Relaxed structures: Na(110) on ZrO2(−111) (baddeleyite structure)

The metal film is strained to fit the substrate, and the learned potential PET-MAD placed it. DFT then relaxed the substrate's upper half and the film's two nearest planes, with the rest of the film rigid.

The interface (28 Na, 48 O and 24 Zr atoms), relaxed in r2SCAN+rVV10:
100
Lattice="3.2547 6.5657 0 -10.2545 6.5657 0 0 0 30.5646" pbc="T T F"
O -8.527 8.138 5.5
O -1.772 8.137 5.5
O -2.052 2.448 5.937
O -5.552 9.013 5.937
O -3.531 5.801 6.017
O -7.031 12.367 6.017
Zr -0.043 1.498 6.373
O 0.113 3.634 6.358
Zr -3.543 8.064 6.373
O -3.386 10.199 6.358
Zr -1.899 4.407 6.643
Zr -5.399 10.973 6.643
O -7.284 6 6.698
O -0.53 6 6.698
Zr -5.319 5.115 6.913
Zr 1.436 5.115 6.913
Zr -7.156 8.067 6.938
Zr -0.401 8.067 6.938
O -3.859 3.671 7.44
O -7.359 10.236 7.44
O -5.155 7.091 7.634
O 1.6 7.091 7.634
O -9.124 8.016 7.989
O -2.369 8.015 7.989
O -1.653 4.09 8.623
O -5.153 10.656 8.623
O -5.605 4.805 9
O 1.15 4.805 9
O -6.884 8.273 9.226
O -0.13 8.273 9.226
Zr -3.63 3.917 9.546
Zr -7.13 10.483 9.546
O -3.412 5.962 9.634
O -6.912 12.528 9.634
Zr -5.38 6.855 9.808
Zr 1.375 6.855 9.808
Zr -8.865 7.52 9.969
Zr -2.111 7.52 9.969
O -0.578 1.865 10.148
O -4.075 8.434 10.119
Zr -0.367 3.909 10.234
Zr -3.861 10.462 10.251
O -7.345 6.094 10.553
O -0.586 6.106 10.567
O -8.628 9.561 10.796
O -1.878 9.558 10.783
O -2.321 3.772 11.129
O -5.849 10.307 11.163
O 1.63 6.356 11.803
O -5.154 6.477 11.823
O -9.072 7.267 12.152
O -2.35 7.263 12.18
O -0.117 4.144 12.352
O -3.62 10.712 12.369
Zr -7.082 6.314 12.785
Zr -0.358 6.316 12.799
Zr 1.309 2.681 12.896
O -0.163 8.368 12.982
Zr -2.181 9.24 12.965
Zr -2.086 3.382 13.089
Zr -5.597 9.97 13.145
O -6.982 8.371 13.189
O -4.107 4.213 13.382
Zr -3.885 6.304 13.419
Zr 2.837 6.33 13.391
O -7.654 10.769 13.492
O -0.553 1.966 13.67
O -4.122 8.58 13.716
O -1.9 5.32 13.847
O -5.438 11.954 13.859
O -5.774 6.178 14.343
O 0.995 6.22 14.341
Na -6.485 7.95 15.669
Na 0.561 7.906 15.794
Na 1.636 4.515 15.882
Na -5.044 4.793 16.091
Na -1.667 5.275 16.161
Na -3.338 8.411 16.184
Na -5.157 11.879 16.186
Na 0.162 1.763 18.06
Na -3.308 2.791 18.923
Na -6.903 11.117 19.045
Na -3.448 6.463 19.102
Na -6.814 7.411 19.085
Na 0.031 5.573 19.166
Na -3.521 10.293 19.157
Na -1.692 4.154 22.008
Na -5.087 5.092 22.008
Na -8.482 6.029 22.008
Na 1.632 6.967 22.008
Na -1.762 7.905 22.008
Na -5.157 8.843 22.008
Na -8.552 9.781 22.008
Na 0.04 1.809 24.985
Na -3.355 2.747 24.985
Na -0.03 5.56 24.985
Na -3.425 6.498 24.985
Na -6.819 7.436 24.985
Na -3.495 10.25 24.985
Na -6.889 11.188 24.985

The strained film alone (28 Na atoms), relaxed in r2SCAN+rVV10:
28
Lattice="3.2547 6.5657 0 -10.2545 6.5657 0 0 0 30.5646" pbc="T T F"
Na 1.319 3.504 16.12
Na -2.036 4.337 16.111
Na -8.902 6.196 16.132
Na 1.343 7.387 16.061
Na -2.065 8.155 16.122
Na -5.285 5.378 16.244
Na -5.637 9.093 16.165
Na -0.117 5.709 18.931
Na -3.495 2.873 19.037
Na -3.659 10.251 18.983
Na -0.064 1.891 19.064
Na -3.493 6.589 19.101
Na -6.944 7.396 19.065
Na -7.033 11.201 19.111
Na -1.692 4.154 22.008
Na -5.087 5.092 22.008
Na -8.482 6.029 22.008
Na 1.632 6.967 22.008
Na -1.762 7.905 22.008
Na -5.157 8.843 22.008
Na -8.552 9.781 22.008
Na 0.04 1.809 24.985
Na -3.355 2.747 24.985
Na -0.03 5.56 24.985
Na -3.425 6.498 24.985
Na -6.819 7.436 24.985
Na -3.495 10.25 24.985
Na -6.889 11.188 24.985

The substrate's slab alone (48 O and 24 Zr atoms), relaxed in r2SCAN+rVV10:
72
Lattice="3.2547 6.5657 0 -10.2545 6.5657 0 0 0 30.5646" pbc="T T F"
O -8.527 8.138 5.5
O -1.772 8.137 5.5
O -2.052 2.448 5.937
O -5.552 9.013 5.937
O -3.531 5.801 6.017
O -7.031 12.367 6.017
Zr -0.043 1.498 6.373
O 0.113 3.634 6.358
Zr -3.543 8.064 6.373
O -3.386 10.199 6.358
Zr -1.899 4.407 6.643
Zr -5.399 10.973 6.643
O -7.284 6 6.698
O -0.53 6 6.698
Zr -5.319 5.115 6.913
Zr 1.436 5.115 6.913
Zr -7.156 8.067 6.938
Zr -0.401 8.067 6.938
O -3.859 3.671 7.44
O -7.359 10.236 7.44
O -5.155 7.091 7.634
O 1.6 7.091 7.634
O -9.124 8.016 7.989
O -2.369 8.015 7.989
O -1.653 4.09 8.623
O -5.153 10.656 8.623
O -5.605 4.805 9
O 1.15 4.805 9
O -6.884 8.273 9.226
O -0.13 8.273 9.226
Zr -3.63 3.917 9.546
Zr -7.13 10.483 9.546
O -3.412 5.962 9.634
O -6.912 12.528 9.634
Zr -5.38 6.855 9.808
Zr 1.375 6.855 9.808
Zr -8.865 7.52 9.969
Zr -2.111 7.52 9.969
O -0.581 1.872 10.137
O -4.081 8.438 10.137
Zr -0.378 3.922 10.245
Zr -3.878 10.488 10.245
O -7.337 6.104 10.552
O -0.582 6.104 10.552
O -8.641 9.578 10.78
O -1.886 9.578 10.78
O -2.342 3.739 11.163
O -5.842 10.305 11.163
O -5.114 6.373 11.793
O 1.641 6.373 11.793
O -9.08 7.287 12.139
O -2.325 7.287 12.139
O -0.132 4.152 12.352
O -3.632 10.717 12.352
Zr 1.335 2.703 12.861
Zr -7.079 6.318 12.851
Zr -0.324 6.318 12.851
Zr -2.165 9.269 12.861
Zr -2.088 3.414 13.143
O -6.956 8.385 13.087
O -0.201 8.385 13.087
Zr -5.588 9.98 13.143
O -4.1 4.186 13.422
Zr -3.937 6.323 13.407
Zr 2.817 6.323 13.407
O -7.6 10.751 13.422
O -0.452 2.013 13.759
O -3.951 8.579 13.759
O -1.935 5.374 13.851
O -5.435 11.94 13.851
O -5.71 6.25 14.286
O 1.045 6.25 14.286

The strained film alone (28 Na atoms), relaxed in r2SCAN+rVV10:
28
Lattice="3.2547 6.5657 0 -10.2545 6.5657 0 0 0 30.5646" pbc="T T F"
Na 1.039 3.608 16.499
Na -2.356 4.546 16.499
Na -5.751 5.484 16.499
Na -9.146 6.422 16.499
Na 0.968 7.36 16.499
Na -2.426 8.298 16.499
Na -5.821 9.235 16.499
Na -0.624 2.201 19.424
Na -4.019 3.139 19.424
Na -0.694 5.953 19.424
Na -4.089 6.891 19.424
Na -7.484 7.829 19.424
Na -4.159 10.643 19.424
Na -7.554 11.581 19.424
Na 1.039 3.609 22.401
Na -2.356 4.547 22.401
Na -5.751 5.484 22.401
Na -9.145 6.422 22.401
Na 0.969 7.36 22.401
Na -2.426 8.298 22.401
Na -5.821 9.236 22.401
Na -0.623 2.202 25.377
Na -4.018 3.14 25.377
Na -0.693 5.953 25.377
Na -4.088 6.891 25.377
Na -7.483 7.829 25.377
Na -4.158 10.643 25.377
Na -7.553 11.581 25.377
